Relaxed crystal structures

Al6SiTe3O20 (Cmmm), relaxed in r2SCAN:
{"group": "Cmmm", "cell": {"a": 6.32, "b": 6.197, "c": 14.45}, "sites": [["Te", "2a", 0, 0, 0], ["Al", "4l", 0, 0.5, 0.1], ["Al", "4k", 0, 0, 0.2034], ["Te", "4l", 0, 0.5, 0.3021], ["Al", "4k", 0, 0, 0.408], ["Si", "2c", 0.5, 0, 0.5], ["O", "4g", 0.3058, 0, 0], ["O", "8n", 0, 0.1971, 0.1019], ["O", "8o", 0.3035, 0, 0.2013], ["O", "8n", 0, 0.1915, 0.3032], ["O", "8o", 0.3085, 0, 0.4061], ["O", "4j", 0, 0.2085, 0.5]]}

MgHfTeO6 (P42nm), relaxed in r2SCAN:
{"group": "P4_2nm", "cell": {"a": 4.727, "c": 9.334}, "sites": [["Te", "2a", 0, 0, 0], ["Mg", "2a", 0, 0, 0.3329], ["Hf", "2a", 0, 0, 0.6625], ["O", "4c", 0.2889, 0.2889, 0.0027], ["O", "4c", 0.3111, 0.3111, 0.3442], ["O", "4c", 0.3103, 0.3103, 0.6545]]}

Li3Lu3Te2O12 (Ia-3d), relaxed in r2SCAN:
{"group": "Ia-3d", "cell": {"a": 12.143}, "sites": [["Lu", "24c", 0.125, 0, 0.25], ["Te", "16a", 0, 0, 0], ["Li", "24d", 0.375, 0, 0.25], ["O", "96h", 0.0257, 0.0543, 0.6471]]}
